Relaxed structures from a DFT study of C at the Σ13 (320)[001] symmetric tilt grain boundary in fcc Cu

They can include metastable forms and reference structures, such as a clean host or a free molecule. Learned potentials proposed many of the starting structures, and made any amorphous part.

A bicrystal and its third vector (CCu150), relaxed in r2SCAN:
151
Lattice="5.3635 6.4461 0 -5.3635 6.4461 0 0 0 25.4134" pbc="T T T"
Cu -1.787 2.51 0
Cu 1.788 2.506 0
Cu -3.575 6.278 0
Cu 0 6.28 0
Cu 3.576 6.28 0
Cu -0.001 8.956 0
Cu -1.787 4.93 1.136
Cu 1.788 4.932 1.136
Cu 0 11.376 1.136
Cu 0 1.01 1.278
Cu -1.788 7.455 1.278
Cu 1.788 7.458 1.277
Cu 0.001 3.433 1.75
Cu -1.789 9.879 1.75
Cu 1.788 9.878 1.756
Cu -3.575 5.954 2.46
Cu 0.001 5.954 2.461
Cu 3.576 5.954 2.461
Cu -3.576 8.448 2.736
Cu -0.002 8.447 2.734
Cu 3.577 8.447 2.734
Cu -1.786 4.425 3.449
Cu -0.001 10.87 3.448
Cu 1.788 4.427 3.452
Cu 0.001 0.507 3.836
Cu -1.788 6.954 3.836
Cu 1.789 6.954 3.834
Cu 0 2.956 4.308
Cu -1.788 9.403 4.309
Cu 1.788 9.404 4.308
Cu -3.576 5.438 4.9
Cu 0.001 5.439 4.903
Cu 3.576 5.439 4.903
Cu -3.577 7.934 5.292
Cu 0.001 7.934 5.29
Cu 3.574 7.933 5.289
Cu -1.788 3.943 5.879
Cu 1.788 3.944 5.881
Cu 0.001 10.39 5.879
Cu -1.789 6.431 6.338
Cu 1.788 6.431 6.34
Cu 0.001 12.879 6.337
Cu 0.001 2.472 6.799
Cu -1.79 8.918 6.799
Cu 1.788 8.917 6.803
Cu -3.575 4.934 7.383
Cu -0.001 4.928 7.383
Cu 3.578 4.928 7.384
Cu -3.576 7.422 7.78
Cu -0.006 7.419 7.773
Cu 3.581 7.421 7.772
Cu -1.79 3.453 8.365
Cu 1.788 3.454 8.377
Cu 0.004 9.899 8.365
Cu -1.788 5.909 8.844
Cu 1.787 5.906 8.838
Cu 0.001 12.356 8.844
Cu 0.002 1.99 9.237
Cu -1.79 8.435 9.236
Cu 1.788 8.426 9.233
Cu -3.575 4.418 9.925
Cu -0.014 4.42 9.913
Cu 3.591 4.419 9.914
Cu -3.575 6.91 10.228
Cu 0.004 6.908 10.222
Cu 3.572 6.908 10.22
Cu -1.804 2.98 10.906
Cu 0.017 9.425 10.906
Cu 1.787 2.975 10.974
Cu -1.807 5.402 11.414
Cu 1.788 5.439 11.388
Cu 0.021 11.847 11.414
Cu -0.021 1.458 11.557
Cu -1.767 7.906 11.558
Cu 1.789 7.936 11.565
Cu -0.158 3.867 12.707
C 1.787 3.952 12.708
Cu -3.575 6.592 12.707
Cu -0.01 6.605 12.708
Cu 3.587 6.605 12.707
Cu -1.631 10.315 12.708
Cu 1.788 10.343 12.707
Cu 1.789 7.936 13.85
Cu -0.021 1.459 13.856
Cu -1.767 7.907 13.857
Cu -1.809 5.403 14.001
Cu 1.789 5.44 14.028
Cu 0.021 11.848 14
Cu 1.787 2.976 14.441
Cu -1.803 2.98 14.508
Cu 0.017 9.426 14.508
Cu -3.575 6.91 15.186
Cu 0.004 6.908 15.193
Cu 3.573 6.907 15.194
Cu -3.576 4.418 15.489
Cu -0.015 4.42 15.5
Cu 3.591 4.42 15.501
Cu 0.003 1.989 16.177
Cu -1.79 8.435 16.178
Cu 1.789 8.424 16.182
Cu -1.789 5.909 16.57
Cu 1.789 5.905 16.576
Cu 0.002 12.355 16.57
Cu -1.791 3.452 17.049
Cu 1.788 3.454 17.036
Cu 0.004 9.898 17.049
Cu -3.575 7.422 17.635
Cu -0.005 7.42 17.641
Cu 3.583 7.419 17.642
Cu -3.576 4.933 18.031
Cu -0.002 4.927 18.031
Cu 3.578 4.927 18.03
Cu 0.002 2.471 18.615
Cu -1.789 8.918 18.614
Cu 1.789 8.916 18.611
Cu -1.789 6.432 19.076
Cu 1.788 6.43 19.075
Cu 0.002 12.877 19.077
Cu -1.789 3.943 19.535
Cu 1.788 3.944 19.532
Cu 0.001 10.389 19.535
Cu -3.575 7.933 20.122
Cu 0.002 7.934 20.124
Cu 3.576 7.933 20.125
Cu -3.575 5.438 20.514
Cu 0 5.44 20.511
Cu 3.576 5.439 20.51
Cu 0.001 2.957 21.105
Cu -1.787 9.403 21.104
Cu 1.789 9.403 21.106
Cu 0.002 0.507 21.577
Cu -1.789 6.954 21.578
Cu 1.788 6.954 21.579
Cu -1.786 4.425 21.965
Cu 1.788 4.428 21.962
Cu -0.001 10.871 21.964
Cu -3.575 8.449 22.677
Cu -0.001 8.448 22.679
Cu 3.578 8.447 22.68
Cu -3.575 5.955 22.954
Cu 0 5.954 22.952
Cu 3.576 5.954 22.951
Cu 0.001 3.433 23.663
Cu -1.789 9.879 23.663
Cu 1.788 9.878 23.657
Cu 0 1.01 24.135
Cu -1.788 7.455 24.135
Cu 1.788 7.458 24.136
Cu -1.787 4.93 24.277
Cu 1.788 4.932 24.277
Cu 0 11.376 24.277

A bicrystal and its third vector (CCu50), relaxed in r2SCAN:
51
Lattice="3.5757 0 0 1.7878 6.4461 0.0001 0.0002 0.0002 25.5246" pbc="T T T"
Cu 1.787 2.511 0.001
Cu 3.575 6.279 0.001
Cu 1.788 4.931 1.137
Cu 3.575 1.012 1.279
Cu 3.575 3.434 1.754
Cu 3.576 5.956 2.462
Cu 1.788 2.005 2.739
Cu 1.788 4.428 3.452
Cu 3.576 0.511 3.839
Cu 3.576 2.961 4.315
Cu 3.576 5.443 4.904
Cu 1.788 1.495 5.296
Cu 1.788 3.949 5.885
Cu 1.788 6.439 6.343
Cu 3.576 2.477 6.812
Cu 3.576 4.938 7.38
Cu 1.788 0.982 7.783
Cu 1.789 3.458 8.378
Cu 1.789 5.92 8.852
Cu 3.577 1.997 9.255
Cu 3.577 4.441 9.891
Cu 1.789 0.486 10.238
Cu 1.789 2.996 10.945
Cu 1.789 5.452 11.418
Cu 3.577 1.457 11.597
Cu 1.789 0.188 12.763
Cu 3.577 3.797 12.765
C 1.789 3.943 12.762
Cu 3.577 1.456 13.93
Cu 1.789 5.452 14.107
Cu 1.789 2.995 14.582
Cu 1.789 0.485 15.288
Cu 3.577 4.441 15.635
Cu 3.576 1.996 16.271
Cu 1.788 5.92 16.674
Cu 1.788 3.458 17.148
Cu 1.788 0.982 17.743
Cu 3.576 4.938 18.146
Cu 3.576 2.477 18.714
Cu 1.788 6.439 19.183
Cu 1.788 3.95 19.64
Cu 1.788 1.495 20.23
Cu 3.575 5.443 20.622
Cu 3.575 2.961 21.211
Cu 3.575 0.512 21.687
Cu 1.787 4.428 22.073
Cu 1.788 2.006 22.787
Cu 3.575 5.956 23.064
Cu 3.575 3.434 23.771
Cu 3.576 1.012 24.247
Cu 1.788 4.931 24.389
